Relaxed structures: Sc2AsPO6

In Sc2AsPO6, every P atom was replaced by Sb or Bi. Each began in the structure of Sc2AsPO6, and the atoms and the lattice relaxed within its symmetry.

Sc2AsPO6 (R3m), relaxed in optB88-vdW (VASP):
{"group": "R3m", "cell": {"a": 5.733, "c": 15.267}, "sites": [["As", "3a", 0, 0, 0.317], ["O", "9b", 0.1852, 0.3704, 0.0557], ["O", "9b", 0.1906, 0.3812, 0.5522], ["P", "3a", 0, 0, 0.8274], ["Sc", "3a", 0, 0, 0.004], ["Sc", "3a", 0, 0, 0.4989]]}

Sc2AsPO6 (R3m), relaxed in r2SCAN+D3(BJ) (our DFT code):
{"group": "R3m", "cell": {"a": 5.695, "c": 15.16}, "sites": [["As", "3a", 0, 0, 0.6814], ["O", "9b", 0.0388, 0.5194, 0.2782], ["O", "9b", 0.0488, 0.5244, 0.7813], ["P", "3a", 0, 0, 0.172], ["Sc", "3a", 0, 0, 0.5008], ["Sc", "3a", 0, 0, 0.996]]}

Sc2AsPO6 (R3m), relaxed in MS-B86bl (VASP):
{"group": "R3m", "cell": {"a": 5.756, "c": 15.713}, "sites": [["As", "3a", 0, 0, 0.3205], ["O", "9b", 0.1854, 0.3707, 0.0552], ["O", "9b", 0.191, 0.3819, 0.5521], ["P", "3a", 0, 0, 0.8304], ["Sc", "3a", 0, 0, 0.0017], ["Sc", "3a", 0, 0, 0.4965]]}

Sc2SbAsO6 (R3m), relaxed in PBEsol (our DFT code):
{"group": "R3m", "cell": {"a": 5.78, "c": 14.988}, "sites": [["As", "3a", 0, 0, 0.3193], ["O", "9b", 0.182, 0.364, 0.5584], ["O", "9b", 0.1849, 0.3699, 0.0568], ["Sb", "3a", 0, 0, 0.8035], ["Sc", "3a", 0, 0, 0.5054], ["Sc", "3a", 0, 0, 0.9975]]}

Sc2SbAsO6 (R3m), relaxed in r2SCAN+D3(BJ) (our DFT code):
{"group": "R3m", "cell": {"a": 5.794, "c": 14.944}, "sites": [["As", "3a", 0, 0, 0.3198], ["O", "9b", 0.1827, 0.3654, 0.5579], ["O", "9b", 0.1858, 0.3716, 0.0565], ["Sb", "3a", 0, 0, 0.804], ["Sc", "3a", 0, 0, 0.5061], ["Sc", "3a", 0, 0, 0.9981]]}

Sc2BiAsO6 (R3m), relaxed in PBEsol (our DFT code):
{"group": "R3m", "cell": {"a": 5.782, "c": 15.004}, "sites": [["As", "3a", 0, 0, 0.32], ["Bi", "3a", 0, 0, 0.7952], ["O", "9b", 0.1797, 0.3595, 0.5608], ["O", "9b", 0.1845, 0.3691, 0.0576], ["Sc", "3a", 0, 0, 0.5072], ["Sc", "3a", 0, 0, 0.9936]]}

Sc2BiAsO6 (R3m), relaxed in optB88-vdW (VASP):
{"group": "R3m", "cell": {"a": 5.83, "c": 15.08}, "sites": [["As", "3a", 0, 0, 0.6813], ["Bi", "3a", 0, 0, 0.2061], ["O", "9b", 0.0253, 0.5127, 0.772], ["O", "9b", 0.0353, 0.5177, 0.2755], ["Sc", "3a", 0, 0, 0.0063], ["Sc", "3a", 0, 0, 0.4927]]}

Sc2BiAsO6 (R3m), relaxed in r2SCAN+D3(BJ) (our DFT code):
{"group": "R3m", "cell": {"a": 5.794, "c": 14.966}, "sites": [["As", "3a", 0, 0, 0.6795], ["Bi", "3a", 0, 0, 0.2045], ["O", "9b", 0.0272, 0.5136, 0.7728], ["O", "9b", 0.0374, 0.5187, 0.276], ["Sc", "3a", 0, 0, 0.006], ["Sc", "3a", 0, 0, 0.4922]]}

Sc2BiAsO6 (R3m), relaxed in MS-B86bl (VASP):
{"group": "R3m", "cell": {"a": 5.872, "c": 15.404}, "sites": [["As", "3a", 0, 0, 0.6778], ["Bi", "3a", 0, 0, 0.2018], ["O", "9b", 0.0262, 0.5131, 0.7731], ["O", "9b", 0.0364, 0.5182, 0.276], ["Sc", "3a", 0, 0, 0.0078], ["Sc", "3a", 0, 0, 0.4942]]}
